Relaxed point defects in TiSnO4 (Cmmm)

Each is one defect in a periodic cell, named by the atoms that it adds and removes. Nearby atoms may have rearranged, and its site needn't be the most stable one. Unless it was free, the lattice is the bulk crystal's, which may come from another functional.

One interstitial H atom (HO32Sn8Ti8, net moment 0.9 μB), relaxed in r2SCAN with the lattice free:
49
Lattice="-6.6084 0.0389 -6.1738 0.0405 -6.7004 6.1723 -13.1358 -13.3203 12.3447" pbc="T T T"
O -6.622 -1.255 -4.609
H -11.051 -4.709 -1.561
O -10.079 -4.649 -1.551
Sn -6.609 -3.289 -1.553
O -5.263 -3.291 -0.015
Sn -9.868 -6.591 1.516
O -6.54 -5.428 1.508
O -3.314 -4.57 1.539
O -13.187 -7.91 1.555
Ti -6.559 -6.748 2.956
O -11.821 -9.969 3.089
O -4.595 -6.715 3.081
O -8.522 -6.615 3.064
O -1.342 -3.407 3.082
O -16.477 -11.291 4.631
Sn -13.192 -9.915 4.621
O -9.827 -8.785 4.607
O -6.597 -7.907 4.593
Sn -3.22 -6.801 4.611
O -4.596 -6.74 6.146
Ti -6.555 -6.605 6.051
O -7.907 -10.037 6.16
O -11.822 -9.934 6.154
O -1.909 -6.678 6.159
Ti -9.851 -9.863 6.305
Sn -16.437 -13.246 7.705
O -13.109 -12.087 7.676
O -9.882 -11.235 7.671
Sn -6.548 -10.047 7.708
O -3.234 -8.729 7.718
Ti -13.119 -13.393 9.127
Ti -3.24 -9.906 9.109
O -11.165 -13.353 9.239
O -15.086 -13.274 9.24
O -7.894 -10.052 9.242
Ti -9.868 -10.057 9.303
O -16.394 -15.433 10.788
O -13.155 -14.554 10.763
Sn -9.818 -13.411 10.784
O -6.45 -12.064 10.828
Ti -16.436 -16.721 12.258
O -14.465 -16.681 12.345
O -11.166 -13.38 12.331
O -8.48 -13.341 12.334
Sn -13.119 -16.709 13.878
O -9.801 -15.386 13.879
O -11.792 -16.681 15.428
O -13.078 -18.742 16.989
Ti -13.076 -19.941 18.394
